Relaxed crystal structures

Hg2Cd2ZnTe5 (I-4m2), relaxed in HSE06:
{"group": "I-4m2", "cell": {"a": 4.579, "c": 32.494}, "sites": [["Hg", "4e", 0, 0, 0.1987], ["Cd", "4e", 0, 0, 0.404], ["Zn", "2a", 0, 0, 0], ["Te", "2c", 0, 0.5, 0.25], ["Te", "4f", 0, 0.5, 0.0443], ["Te", "4f", 0, 0.5, 0.6473]]}

AgZnInSe3 (C2221), relaxed in HSE06:
{"group": "C222_1", "cell": {"a": 17.756, "b": 6.012, "c": 5.939}, "sites": [["Zn", "4a", 0.2488, 0, 0], ["Ag", "4a", 0.5899, 0, 0], ["In", "4a", 0.9143, 0, 0], ["Se", "4b", 0, 0.248, 0.25], ["Se", "8c", 0.175, 0.7538, 0.2578]]}

Zn3Se2S (Cc), relaxed in HSE06:
{"group": "Cc", "cell": {"a": 6.867, "b": 11.899, "c": 6.864, "beta": 109.42}, "sites": [["Zn", "4a", 0, 0.0776, 0], ["Zn", "4a", 0.0034, 0.2434, 0.5126], ["Zn", "4a", 0.0182, 0.4166, 0.0131], ["Se", "4a", 0.3816, 0.084, 0.1332], ["Se", "4a", 0.3825, 0.252, 0.6332], ["S", "4a", 0.3822, 0.4186, 0.1339]]}

ZnBe2Te3 (Imm2), relaxed in HSE06:
{"group": "Imm2", "cell": {"a": 4.092, "b": 12.291, "c": 5.819}, "sites": [["Zn", "2a", 0, 0, 0], ["Be", "4d", 0, 0.3308, 0.0016], ["Te", "2b", 0, 0.5, 0.7828], ["Te", "4d", 0, 0.1763, 0.7377]]}
